Relaxed structures: Pbcn Mo2C(101) on R-3m Ba2NF(0001)

2 cells of Mo2C(101) on 6 of Ba2NF(0001), with [10-1] along [1-100]; the film is strained by −1.3% and −2.0% in the plane and +1.6% along its normal. The learned potential PET-MAD placed the film on the substrate, for up to three pairs of terminations. DFT then relaxed up to 6 Å on each side of the interface, with the rest of the substrate held and the rest of the film rigid, and the same atoms of each slab alone.

The interface (48 Ba, 28 C, 24 F, 56 Mo and 24 N atoms), relaxed in r2SCAN+rVV10:
180
Lattice="-5.9652 -3.444 0 5.9652 -10.332 0 0 0 51.84" pbc="T T F"
F 3.957 -11.487 6.689
F 1.969 -8.043 6.689
F -0.02 -4.599 6.689
Ba 0.038 -9.168 8.044
Ba 3.915 -9.222 7.951
Ba 1.927 -5.778 7.951
Ba -1.95 -5.724 8.044
Ba -3.938 -2.28 8.044
Ba -0.062 -2.334 7.951
N 1.975 -10.335 9.435
N -0.014 -6.891 9.435
N -2.002 -3.446 9.435
N 5.955 -10.326 9.667
N 3.967 -6.882 9.667
N 1.979 -3.438 9.667
Ba 4.005 -11.459 11.009
Ba 2.016 -8.015 11.009
Ba 0.028 -4.571 11.009
Ba -0.024 -11.489 11.05
Ba -2.013 -8.046 11.05
Ba -4.001 -4.602 11.05
F 0 -9.184 12.911
F 3.977 -9.184 12.911
F -1.988 -5.74 12.911
F 1.988 -5.74 12.911
F -3.977 -2.296 12.911
F 0 -2.296 12.911
Ba 1.988 -10.332 14.694
Ba 0 -6.888 14.694
Ba 3.977 -6.888 14.694
Ba -1.988 -3.444 14.694
Ba 1.988 -3.444 14.694
Ba 0 0 14.694
N 0 -11.48 16.196
N -1.988 -8.036 16.196
N 1.988 -8.036 16.196
N -3.977 -4.592 16.196
N 0 -4.592 16.196
N -1.988 -1.148 16.196
Ba 0 -9.184 17.698
Ba 3.977 -9.184 17.698
Ba -1.988 -5.74 17.698
Ba 1.988 -5.74 17.698
Ba -3.977 -2.296 17.698
Ba 0 -2.296 17.698
F 1.988 -10.332 19.481
F 0 -6.888 19.481
F 3.977 -6.888 19.481
F -1.988 -3.444 19.481
F 1.988 -3.444 19.481
F 0 0 19.481
Ba 0 -11.48 21.263
Ba -1.988 -8.036 21.263
Ba 1.988 -8.036 21.263
Ba -3.977 -4.592 21.263
Ba 0 -4.592 21.263
Ba -1.988 -1.148 21.263
N 0 -9.184 22.766
N 3.977 -9.184 22.766
N -1.988 -5.74 22.766
N 1.988 -5.74 22.766
N -3.977 -2.296 22.766
N 0 -2.296 22.766
Ba 1.988 -10.332 24.268
Ba 0 -6.888 24.268
Ba 3.977 -6.888 24.268
Ba -1.988 -3.444 24.268
Ba 1.988 -3.444 24.268
Ba 0 0 24.268
F 0 -11.48 26.05
F -1.988 -8.036 26.05
F 1.988 -8.036 26.05
F -3.977 -4.592 26.05
F 0 -4.592 26.05
F -1.988 -1.148 26.05
Ba -0.034 -9.191 27.843
Ba -2.032 -5.758 27.763
Ba 1.968 -12.633 27.864
Ba 3.934 -9.214 27.926
Ba 1.894 -5.738 27.917
Ba -0.028 -2.354 27.925
N -3.862 -6.826 29.244
N 1.957 -10.349 29.306
N -0.014 -6.94 29.298
N -2.016 -3.404 29.277
N 3.949 -6.917 29.445
N 5.907 -10.329 29.494
Ba -2.1 -8.111 30.81
Ba -4.063 -4.602 30.842
Ba -0.017 -11.448 30.874
Ba 1.887 -8.059 30.927
Ba -0.492 -4.845 31.006
Ba -2.009 -1.23 30.957
F 0.136 -2.583 31.968
F 1.7 -5.538 32.055
F 4.017 -9.206 32.355
C -1.89 -9.274 33.815
C -4.955 -4.042 33.865
C 1.683 -8.787 34.035
Mo 2.166 -5.059 34.044
C -1.365 -3.635 34.032
Mo 5.125 -9.982 34.057
Mo 3.431 -7.801 34.117
Mo 0.354 -2.601 34.076
Mo 0.013 -9.728 34.517
Mo -3.029 -4.55 34.528
Mo 1.495 -12.481 34.712
Mo -1.502 -7.36 34.68
Mo 1.077 -7.36 35.611
Mo -0.395 -4.731 35.624
Mo -1.913 -2.198 35.616
Mo 2.605 -9.902 35.681
C 4.595 -10.541 35.92
C -2.136 -5.801 35.925
C 1.603 -5.368 35.945
C 0.852 -10.948 35.971
Mo -2.35 -9.368 36.182
Mo -3.943 -6.778 36.236
Mo -5.338 -4.227 36.174
Mo -0.95 -11.941 36.269
Mo 1.719 -12.178 37.437
Mo 0.248 -9.593 37.429
Mo -1.275 -7.009 37.428
Mo -2.724 -4.428 37.406
C -1.541 -10.588 37.736
C 0.709 -7.567 37.671
C -4.51 -5.43 37.725
C -2.262 -2.403 37.684
Mo 4.23 -10.739 38.003
Mo 2.667 -8.221 38.008
Mo 1.231 -5.573 38.003
Mo -0.308 -3.055 37.996
Mo -0.65 -11.785 39.212
Mo -2.186 -9.244 39.189
Mo -3.633 -6.619 39.212
Mo -5.169 -4.078 39.189
C 1.33 -12.426 39.486
C 3.556 -9.38 39.489
C -1.652 -7.26 39.486
C 0.573 -4.214 39.489
Mo 1.776 -10.397 39.754
Mo 0.338 -7.792 39.777
Mo -1.206 -5.231 39.754
Mo -2.644 -2.626 39.777
Mo 4.407 -10.633 40.96
Mo 2.992 -8.035 40.98
Mo 1.424 -5.466 40.96
Mo 0.009 -2.869 40.98
C 1.196 -9.028 41.236
C -1.786 -3.863 41.236
C 3.409 -6.01 41.276
C 0.427 -0.844 41.276
Mo 0.94 -12.63 41.536
Mo -0.566 -10.062 41.51
Mo -2.043 -7.464 41.536
Mo -3.549 -4.897 41.51
Mo 2.064 -10.187 42.77
Mo 0.533 -7.705 42.757
Mo -0.919 -5.021 42.77
Mo -2.45 -2.539 42.757
C 0.307 -11.239 43.018
C 4.054 -10.848 43.021
C -2.676 -6.073 43.018
C 1.071 -5.682 43.021
Mo 4.509 -8.81 43.251
Mo 1.527 -3.644 43.251
Mo 3.068 -6.2 43.356
Mo 0.086 -1.034 43.356
Mo 1.321 -12.546 44.293
Mo -1.661 -7.38 44.293
Mo -0.408 -9.855 44.417
Mo -3.391 -4.689 44.417
C 3.903 -7.526 44.831
C 0.921 -2.36 44.831
Mo 3.54 -11.13 44.927
Mo 2.208 -8.573 44.88
Mo 0.558 -5.964 44.927
Mo -0.774 -3.407 44.88
C 0.207 -7.971 45.094
C -2.776 -2.805 45.094

The strained slab of Pbcn Mo2C(101) alone (28 C and 56 Mo atoms), relaxed in r2SCAN+rVV10:
84
Lattice="-5.9652 -3.444 0 5.9652 -10.332 0 0 0 25.6" pbc="T T F"
C -1.931 -9.231 7.134
C -4.913 -4.065 7.134
Mo 5.142 -10.136 7.368
C 1.74 -8.77 7.418
Mo 2.159 -4.97 7.368
C -1.242 -3.604 7.418
Mo 3.464 -7.769 7.463
Mo 0.481 -2.603 7.463
Mo -0.002 -9.649 7.847
Mo -2.985 -4.483 7.847
Mo 1.495 -12.491 8.009
Mo -1.488 -7.325 8.009
Mo 1.059 -7.338 8.945
Mo -1.924 -2.173 8.945
Mo 2.592 -9.915 8.992
Mo -0.39 -4.749 8.992
C 0.835 -10.944 9.248
C 4.595 -10.525 9.246
C -2.148 -5.779 9.248
C 1.613 -5.359 9.246
Mo -0.962 -11.922 9.543
Mo -2.335 -9.354 9.479
Mo -3.945 -6.756 9.543
Mo -5.317 -4.188 9.479
Mo 1.713 -12.159 10.748
Mo 0.252 -9.588 10.739
Mo -1.269 -6.992 10.748
Mo -2.73 -4.422 10.739
C -1.539 -10.585 11.041
C 0.714 -7.556 10.998
C -4.521 -5.419 11.041
C -2.268 -2.39 10.998
Mo 4.234 -10.732 11.319
Mo 2.672 -8.21 11.336
Mo 1.251 -5.566 11.319
Mo -0.311 -3.044 11.336
Mo -0.645 -11.774 12.529
Mo -2.181 -9.233 12.506
Mo -3.628 -6.608 12.529
Mo -5.164 -4.067 12.506
C 1.335 -12.415 12.803
C 3.561 -9.369 12.806
C -1.647 -7.249 12.803
C 0.578 -4.203 12.806
Mo 1.781 -10.386 13.071
Mo 0.343 -7.781 13.094
Mo -1.201 -5.22 13.071
Mo -2.639 -2.615 13.094
Mo 4.412 -10.622 14.277
Mo 2.997 -8.024 14.297
Mo 1.429 -5.456 14.277
Mo 0.014 -2.858 14.297
C 1.201 -9.018 14.553
C 3.414 -5.999 14.594
C -1.781 -3.852 14.553
C 0.432 -0.833 14.594
Mo -0.561 -10.052 14.827
Mo -3.544 -4.886 14.827
Mo 0.945 -12.619 14.853
Mo -2.037 -7.453 14.853
Mo 2.069 -10.177 16.088
Mo 0.538 -7.694 16.075
Mo -0.914 -5.011 16.088
Mo -2.445 -2.529 16.075
C 0.312 -11.228 16.335
C 4.059 -10.837 16.338
C -2.671 -6.062 16.335
C 1.076 -5.671 16.338
Mo 4.514 -8.799 16.568
Mo 1.532 -3.633 16.568
Mo 3.073 -6.189 16.674
Mo 0.091 -1.024 16.674
Mo 1.326 -12.535 17.611
Mo -1.657 -7.369 17.611
Mo -0.403 -9.844 17.734
Mo -3.386 -4.678 17.734
C 3.908 -7.515 18.149
C 0.926 -2.349 18.149
Mo 3.545 -11.119 18.244
Mo 2.213 -8.562 18.197
Mo 0.563 -5.953 18.244
Mo -0.769 -3.396 18.197
C 0.212 -7.961 18.411
C -2.771 -2.795 18.411

The interface (48 Ba, 28 C, 24 F, 56 Mo and 24 N atoms), relaxed in r2SCAN+rVV10:
180
Lattice="-5.9652 -3.444 0 5.9652 -10.332 0 0 0 53.76" pbc="T T F"
F 3.957 -11.487 7.42
F 1.969 -8.043 7.42
F -0.02 -4.599 7.42
Ba 3.915 -9.222 8.682
Ba 1.927 -5.778 8.682
Ba -0.062 -2.334 8.682
Ba 0.038 -9.168 8.775
Ba -1.95 -5.724 8.775
Ba -3.938 -2.28 8.775
N 1.975 -10.335 10.166
N -0.014 -6.891 10.166
N -2.002 -3.446 10.166
N 5.955 -10.326 10.398
N 3.967 -6.882 10.398
N 1.979 -3.438 10.398
Ba 4.005 -11.459 11.74
Ba 2.016 -8.015 11.74
Ba 0.028 -4.571 11.74
Ba -0.024 -11.489 11.782
Ba -2.013 -8.046 11.782
Ba -4.001 -4.602 11.782
F 0 -9.184 13.642
F 3.977 -9.184 13.642
F -1.988 -5.74 13.642
F 1.988 -5.74 13.642
F -3.977 -2.296 13.642
F 0 -2.296 13.642
Ba 1.988 -10.332 15.425
Ba 0 -6.888 15.425
Ba 3.977 -6.888 15.425
Ba -1.988 -3.444 15.425
Ba 1.988 -3.444 15.425
Ba 0 0 15.425
N 0 -11.48 16.927
N -1.988 -8.036 16.927
N 1.988 -8.036 16.927
N -3.977 -4.592 16.927
N 0 -4.592 16.927
N -1.988 -1.148 16.927
Ba 0 -9.184 18.429
Ba 3.977 -9.184 18.429
Ba -1.988 -5.74 18.429
Ba 1.988 -5.74 18.429
Ba -3.977 -2.296 18.429
Ba 0 -2.296 18.429
F 1.988 -10.332 20.212
F 0 -6.888 20.212
F 3.977 -6.888 20.212
F -1.988 -3.444 20.212
F 1.988 -3.444 20.212
F 0 0 20.212
Ba 0 -11.48 21.995
Ba -1.988 -8.036 21.995
Ba 1.988 -8.036 21.995
Ba -3.977 -4.592 21.995
Ba 0 -4.592 21.995
Ba -1.988 -1.148 21.995
N 0 -9.184 23.497
N 3.977 -9.184 23.497
N -1.988 -5.74 23.497
N 1.988 -5.74 23.497
N -3.977 -2.296 23.497
N 0 -2.296 23.497
Ba 1.988 -10.332 24.999
Ba 0 -6.888 24.999
Ba 3.977 -6.888 24.999
Ba -1.988 -3.444 24.999
Ba 1.988 -3.444 24.999
Ba 0 0 24.999
F 0 -11.48 26.782
F -1.988 -8.036 26.782
F 1.988 -8.036 26.782
F -3.977 -4.592 26.782
F 0 -4.592 26.782
F -1.988 -1.148 26.782
Ba -0.061 -9.175 28.533
Ba -2.042 -5.721 28.529
Ba 1.902 -5.725 28.54
Ba 2.034 -12.534 28.661
Ba 3.957 -9.151 28.668
Ba -0.016 -2.242 28.714
N -0.023 -6.898 29.883
N -1.979 -3.449 30.024
N -1.988 -10.326 30.093
N 2.005 -10.264 30.125
N 1.981 -3.457 30.059
N -0.012 -13.69 30.252
Ba -2.161 -8.09 31.538
Ba -0.019 -11.386 31.626
Ba 1.748 -8.026 31.587
Ba -0.146 -4.68 31.627
Ba -3.915 -4.466 31.59
Ba 4.024 -11.298 31.869
F 0.167 -2.361 32.617
F 3.893 -8.83 32.959
F -0.604 -6.801 33.21
C -2.049 -9.103 34.465
C -4.991 -3.787 34.508
Mo 3.49 -7.606 34.635
C 1.688 -8.554 34.706
C -1.338 -3.422 34.669
Mo 0.35 -2.299 34.713
Mo -0.037 -9.545 35.098
Mo -1.559 -7.171 35.098
Mo -3.05 -4.342 35.117
Mo 1.375 -12.278 35.181
Mo 2.505 -9.742 36.248
Mo 0.98 -7.153 36.176
Mo -0.455 -4.567 36.205
Mo -2.041 -1.968 36.167
C 4.457 -10.345 36.382
C -2.223 -5.695 36.401
C 1.502 -5.207 36.394
C 0.719 -10.794 36.488
Mo -2.483 -9.165 36.643
Mo -1.085 -11.801 36.731
Mo -4.038 -6.657 36.697
Mo -5.516 -4.012 36.666
Mo 1.602 -11.996 37.942
Mo -1.383 -6.826 37.93
Mo -2.811 -4.282 37.902
Mo 0.153 -9.426 37.955
C -1.654 -10.424 38.195
C 0.607 -7.393 38.209
C -4.628 -5.27 38.171
C -2.373 -2.248 38.205
Mo 4.126 -10.592 38.533
Mo 2.58 -8.068 38.492
Mo 1.154 -5.415 38.524
Mo -0.403 -2.906 38.483
Mo -0.746 -11.597 39.71
Mo -2.28 -9.065 39.692
Mo -3.724 -6.432 39.692
Mo -5.25 -3.905 39.683
C 1.232 -12.247 39.996
C 3.457 -9.201 39.999
C -1.751 -7.081 39.996
C 0.474 -4.035 39.999
Mo 1.677 -10.218 40.264
Mo 0.239 -7.613 40.287
Mo -1.305 -5.052 40.264
Mo -2.743 -2.447 40.287
Mo 4.314 -10.456 41.461
Mo 2.881 -7.853 41.486
Mo 1.331 -5.29 41.461
Mo -0.101 -2.687 41.486
C 3.327 -5.822 41.745
C 0.344 -0.656 41.745
C 1.088 -8.854 41.754
C -1.894 -3.688 41.754
Mo 0.856 -12.452 42.068
Mo -0.665 -9.91 42.053
Mo -2.127 -7.286 42.068
Mo -3.647 -4.744 42.053
Mo 0.424 -7.503 43.249
Mo -2.559 -2.337 43.249
Mo 1.945 -9.991 43.288
Mo -1.038 -4.825 43.288
C 3.928 -10.644 43.508
C 0.945 -5.478 43.508
C 0.209 -11.11 43.566
C -2.773 -5.944 43.566
Mo 2.926 -6.103 43.798
Mo -0.056 -0.937 43.798
Mo 4.35 -8.596 43.855
Mo 1.367 -3.43 43.855
Mo 1.147 -12.411 44.932
Mo -0.441 -9.655 44.908
Mo -1.835 -7.245 44.932
Mo -3.424 -4.489 44.908
Mo 2.083 -8.399 45.436
Mo -0.9 -3.233 45.436
Mo 3.596 -10.924 45.489
C 0.113 -7.723 45.508
C 3.865 -7.332 45.472
Mo 0.614 -5.758 45.489
C -2.87 -2.557 45.508
C 0.883 -2.166 45.472
Mo 3.039 -5.699 46.307
Mo 0.056 -0.533 46.307

The strained slab of Pbcn Mo2C(101) alone (28 C and 56 Mo atoms), relaxed in r2SCAN+rVV10:
84
Lattice="-5.9652 -3.444 0 5.9652 -10.332 0 0 0 25.6" pbc="T T F"
C -1.964 -8.977 6.869
C -4.947 -3.811 6.869
C 1.723 -8.518 7.096
Mo 3.427 -7.449 7.095
C -1.259 -3.352 7.096
Mo 0.445 -2.284 7.095
Mo -0.019 -9.485 7.476
Mo -3.001 -4.319 7.476
Mo 1.383 -12.277 7.563
Mo -1.6 -7.11 7.563
Mo 2.526 -9.716 8.603
Mo 0.946 -7.119 8.557
Mo -0.456 -4.55 8.604
Mo -2.037 -1.953 8.557
C 0.736 -10.764 8.845
C 4.474 -10.336 8.784
C -2.247 -5.598 8.845
C 1.491 -5.17 8.784
Mo -2.512 -9.17 8.995
Mo -5.494 -4.004 8.995
Mo -1.058 -11.788 9.074
Mo -4.04 -6.622 9.074
Mo 1.602 -11.95 10.326
Mo 0.147 -9.403 10.315
Mo -1.38 -6.785 10.326
Mo -2.836 -4.237 10.315
C -1.655 -10.408 10.554
C 0.607 -7.374 10.591
C -4.637 -5.242 10.554
C -2.376 -2.208 10.591
Mo 4.13 -10.562 10.914
Mo 2.579 -8.037 10.875
Mo 1.147 -5.396 10.914
Mo -0.403 -2.871 10.875
Mo -0.747 -11.568 12.088
Mo -2.274 -9.04 12.068
Mo -3.729 -6.402 12.088
Mo -5.256 -3.874 12.068
C 1.23 -12.216 12.38
C 3.455 -9.17 12.382
C -1.753 -7.05 12.38
C 0.473 -4.004 12.382
Mo 1.676 -10.187 12.648
Mo -1.307 -5.021 12.648
Mo 0.238 -7.583 12.671
Mo -2.745 -2.417 12.671
Mo 4.313 -10.426 13.845
Mo 1.33 -5.26 13.845
Mo 2.88 -7.823 13.87
Mo -0.103 -2.657 13.87
C 1.087 -8.823 14.138
C 3.325 -5.791 14.129
C -1.896 -3.657 14.138
C 0.343 -0.625 14.129
Mo -0.666 -9.879 14.436
Mo -3.649 -4.713 14.436
Mo 0.854 -12.421 14.451
Mo -2.128 -7.255 14.451
Mo 0.422 -7.473 15.633
Mo -2.56 -2.307 15.633
Mo 1.943 -9.96 15.672
Mo -1.039 -4.794 15.672
C 0.208 -11.079 15.949
C 3.926 -10.613 15.891
C -2.775 -5.913 15.949
C 0.944 -5.447 15.891
Mo 4.348 -8.565 16.238
Mo 2.925 -6.072 16.182
Mo 1.366 -3.399 16.238
Mo -0.058 -0.906 16.182
Mo 1.146 -12.38 17.315
Mo -0.443 -9.625 17.292
Mo -1.837 -7.215 17.315
Mo -3.425 -4.459 17.292
Mo 2.081 -8.368 17.82
Mo -0.902 -3.202 17.82
Mo 3.595 -10.894 17.873
C 0.111 -7.692 17.891
C 3.864 -7.301 17.856
Mo 0.612 -5.728 17.873
C -2.872 -2.526 17.891
C 0.881 -2.135 17.856
Mo 3.038 -5.669 18.691
Mo 0.055 -0.503 18.691

The interface (48 Ba, 28 C, 24 F, 56 Mo and 24 N atoms), relaxed in r2SCAN+rVV10:
180
Lattice="-5.9652 -3.444 0 5.9652 -10.332 0 0 0 53.76" pbc="T T F"
F 3.957 -11.487 7.417
F 1.969 -8.043 7.417
F -0.02 -4.599 7.417
Ba 3.915 -9.222 8.678
Ba 1.927 -5.778 8.678
Ba -0.062 -2.334 8.678
Ba 0.038 -9.168 8.771
Ba -1.95 -5.724 8.771
Ba -3.938 -2.28 8.771
N 1.975 -10.335 10.162
N -0.014 -6.891 10.162
N -2.002 -3.446 10.162
N 5.955 -10.326 10.395
N 3.967 -6.882 10.395
N 1.979 -3.438 10.395
Ba 4.005 -11.459 11.736
Ba 2.016 -8.015 11.736
Ba 0.028 -4.571 11.736
Ba -0.024 -11.489 11.778
Ba -2.013 -8.046 11.778
Ba -4.001 -4.602 11.778
F 0 -9.184 13.639
F 3.977 -9.184 13.639
F -1.988 -5.74 13.639
F 1.988 -5.74 13.639
F -3.977 -2.296 13.639
F 0 -2.296 13.639
Ba 1.988 -10.332 15.421
Ba 0 -6.888 15.421
Ba 3.977 -6.888 15.421
Ba -1.988 -3.444 15.421
Ba 1.988 -3.444 15.421
Ba 0 0 15.421
N 0 -11.48 16.924
N -1.988 -8.036 16.924
N 1.988 -8.036 16.924
N -3.977 -4.592 16.924
N 0 -4.592 16.924
N -1.988 -1.148 16.924
Ba 0 -9.184 18.426
Ba 3.977 -9.184 18.426
Ba -1.988 -5.74 18.426
Ba 1.988 -5.74 18.426
Ba -3.977 -2.296 18.426
Ba 0 -2.296 18.426
F 1.988 -10.332 20.208
F 0 -6.888 20.208
F 3.977 -6.888 20.208
F -1.988 -3.444 20.208
F 1.988 -3.444 20.208
F 0 0 20.208
Ba 0 -11.48 21.991
Ba -1.988 -8.036 21.991
Ba 1.988 -8.036 21.991
Ba -3.977 -4.592 21.991
Ba 0 -4.592 21.991
Ba -1.988 -1.148 21.991
N 0 -9.184 23.493
N 3.977 -9.184 23.493
N -1.988 -5.74 23.493
N 1.988 -5.74 23.493
N -3.977 -2.296 23.493
N 0 -2.296 23.493
Ba 1.988 -10.332 24.995
Ba 0 -6.888 24.995
Ba 3.977 -6.888 24.995
Ba -1.988 -3.444 24.995
Ba 1.988 -3.444 24.995
Ba 0 0 24.995
F 0 -11.48 26.778
F -1.988 -8.036 26.778
F 1.988 -8.036 26.778
F -3.977 -4.592 26.778
F 0 -4.592 26.778
F -1.988 -1.148 26.778
Ba 1.938 -12.625 28.463
Ba -1.984 -5.699 28.546
Ba -0.003 -9.203 28.565
Ba 3.928 -9.218 28.605
Ba -0.072 -2.248 28.609
Ba 1.94 -5.728 28.699
N 0.132 -13.652 29.945
N 1.981 -10.251 30.043
N -0.031 -6.929 29.992
N -1.965 -3.448 30.012
N -4.007 -6.822 30.144
N 3.946 -6.915 30.17
Ba -1.902 -7.943 31.5
Ba -4.046 -4.628 31.514
Ba -0.199 -11.552 31.575
Ba 3.425 -11.729 31.667
Ba 1.955 -8.135 31.692
Ba -0.12 -4.395 31.736
F 1.906 -5.683 32.641
F -0.236 -1.812 32.794
F 4.409 -9.796 33.079
Mo -0.23 -0.414 34.43
Mo 2.825 -5.57 34.45
C 0.074 -7.527 35.117
C -2.9 -2.378 35.124
Mo 1.107 -12.158 35.298
Mo -1.891 -7.004 35.295
Mo -0.378 -9.537 35.393
C 3.76 -7.114 35.354
Mo -3.36 -4.38 35.401
C 0.78 -1.925 35.422
Mo 1.955 -8.024 35.939
Mo -1.011 -2.865 35.948
Mo 3.593 -10.834 35.974
Mo 0.631 -5.671 35.981
Mo 4.643 -8.228 36.945
Mo 1.656 -3.076 36.956
Mo 0.149 -0.522 37.026
Mo 3.145 -5.707 37.067
C 0.682 -12.299 37.294
C 2.909 -9.332 37.275
C -2.311 -7.148 37.302
C -0.08 -4.178 37.282
Mo 1.067 -10.277 37.543
Mo -1.926 -5.121 37.54
Mo -0.303 -7.674 37.592
Mo -3.273 -2.501 37.577
Mo 3.754 -10.535 38.769
Mo 2.308 -7.97 38.769
Mo 0.766 -5.376 38.775
Mo -0.686 -2.799 38.768
C 0.508 -8.966 39.067
C 2.751 -5.943 39.105
C -2.483 -3.805 39.062
C -0.231 -0.774 39.096
Mo 0.297 -12.549 39.361
Mo -1.239 -10.051 39.369
Mo -2.686 -7.386 39.377
Mo -4.23 -4.89 39.367
Mo 1.406 -10.149 40.581
Mo -0.129 -7.609 40.558
Mo -1.576 -4.983 40.581
Mo -3.112 -2.443 40.558
C -0.353 -11.189 40.857
C 3.387 -10.79 40.854
C -3.335 -6.023 40.857
C 0.405 -5.624 40.854
Mo 3.833 -8.761 41.123
Mo 2.395 -6.157 41.146
Mo 0.85 -3.595 41.123
Mo -0.588 -0.991 41.146
Mo 0.498 -12.453 42.312
Mo -2.485 -7.287 42.312
Mo -0.908 -9.861 42.361
Mo -3.89 -4.695 42.361
C -0.499 -7.822 42.631
C 3.256 -7.387 42.637
C -3.482 -2.656 42.631
C 0.273 -2.221 42.637
Mo 2.987 -10.988 42.898
Mo 1.493 -8.417 42.871
Mo 0.005 -5.822 42.898
Mo -1.489 -3.251 42.871
Mo 4.142 -8.562 44.158
Mo 2.63 -5.999 44.17
Mo 1.16 -3.396 44.158
Mo -0.353 -0.833 44.17
C 2.367 -9.624 44.376
C -0.616 -4.458 44.376
C 0.14 -12.626 44.48
Mo 0.58 -10.642 44.549
C -2.842 -7.46 44.48
Mo -2.403 -5.476 44.549
Mo -0.869 -7.995 44.671
Mo -3.852 -2.829 44.671
Mo 3.415 -10.961 45.627
Mo 0.432 -5.795 45.627
Mo 1.627 -8.319 45.768
Mo -1.355 -3.154 45.768
C -0.061 -9.396 46.114
C -3.043 -4.23 46.114
Mo -1.811 -10.39 46.185
Mo -4.794 -5.224 46.185
C 2.253 -6.353 46.314
C -0.729 -1.188 46.314

The strained slab of Pbcn Mo2C(101) alone (28 C and 56 Mo atoms), relaxed in r2SCAN+rVV10:
84
Lattice="-5.9652 -3.444 0 5.9652 -10.332 0 0 0 25.6" pbc="T T F"
Mo 2.76 -5.463 6.877
Mo -0.222 -0.297 6.877
C 0.069 -7.483 7.568
C -2.914 -2.317 7.568
Mo 1.092 -12.072 7.696
C 3.742 -7.039 7.702
Mo -1.891 -6.905 7.696
C 0.76 -1.873 7.702
Mo -0.377 -9.496 7.804
Mo -3.36 -4.33 7.804
Mo 3.618 -10.767 8.347
Mo 1.975 -7.979 8.313
Mo 0.635 -5.601 8.347
Mo -1.008 -2.813 8.313
Mo 4.642 -8.149 9.319
Mo 1.659 -2.983 9.318
Mo 3.155 -5.638 9.397
Mo 0.173 -0.472 9.397
C 0.672 -12.239 9.686
C 2.918 -9.27 9.656
C -2.31 -7.073 9.686
C -0.064 -4.104 9.656
Mo 1.074 -10.221 9.925
Mo -1.909 -5.055 9.925
Mo -0.296 -7.625 9.961
Mo -3.279 -2.459 9.961
Mo 3.751 -10.473 11.15
Mo 2.31 -7.895 11.142
Mo 0.768 -5.307 11.15
Mo -0.673 -2.729 11.142
C 0.514 -8.9 11.445
C -2.468 -3.734 11.445
C 2.751 -5.874 11.474
C -0.232 -0.708 11.474
Mo 0.299 -12.487 11.744
Mo -1.235 -9.99 11.729
Mo -2.683 -7.322 11.744
Mo -4.218 -4.824 11.729
Mo -0.123 -7.54 12.931
Mo -3.106 -2.374 12.931
Mo 1.413 -10.08 12.954
Mo -1.57 -4.914 12.954
C -0.347 -11.119 13.231
C 3.394 -10.721 13.228
C -3.329 -5.953 13.231
C 0.411 -5.555 13.228
Mo 3.839 -8.692 13.496
Mo 2.401 -6.088 13.519
Mo 0.857 -3.526 13.496
Mo -0.581 -0.922 13.519
Mo 0.504 -12.383 14.686
Mo -0.901 -9.791 14.734
Mo -2.478 -7.217 14.686
Mo -3.884 -4.625 14.734
C -0.493 -7.753 15.004
C 3.262 -7.317 15.011
C -3.475 -2.587 15.004
C 0.28 -2.151 15.011
Mo 1.5 -8.347 15.245
Mo -1.483 -3.182 15.245
Mo 2.994 -10.918 15.272
Mo 0.011 -5.752 15.272
Mo 4.149 -8.492 16.532
Mo 2.636 -5.929 16.544
Mo 1.166 -3.326 16.532
Mo -0.347 -0.763 16.544
C 2.373 -9.554 16.75
C -0.61 -4.388 16.75
C 0.147 -12.557 16.854
Mo 0.586 -10.572 16.923
C -2.836 -7.391 16.854
Mo -2.396 -5.406 16.923
Mo -0.863 -7.926 17.044
Mo -3.846 -2.76 17.044
Mo 3.421 -10.892 18.001
Mo 0.439 -5.726 18.001
Mo 1.634 -8.25 18.142
Mo -1.349 -3.084 18.142
C -0.054 -9.327 18.488
C -3.037 -4.161 18.488
Mo -1.805 -10.32 18.559
Mo -4.787 -5.154 18.559
C 2.259 -6.284 18.687
C -0.723 -1.118 18.687
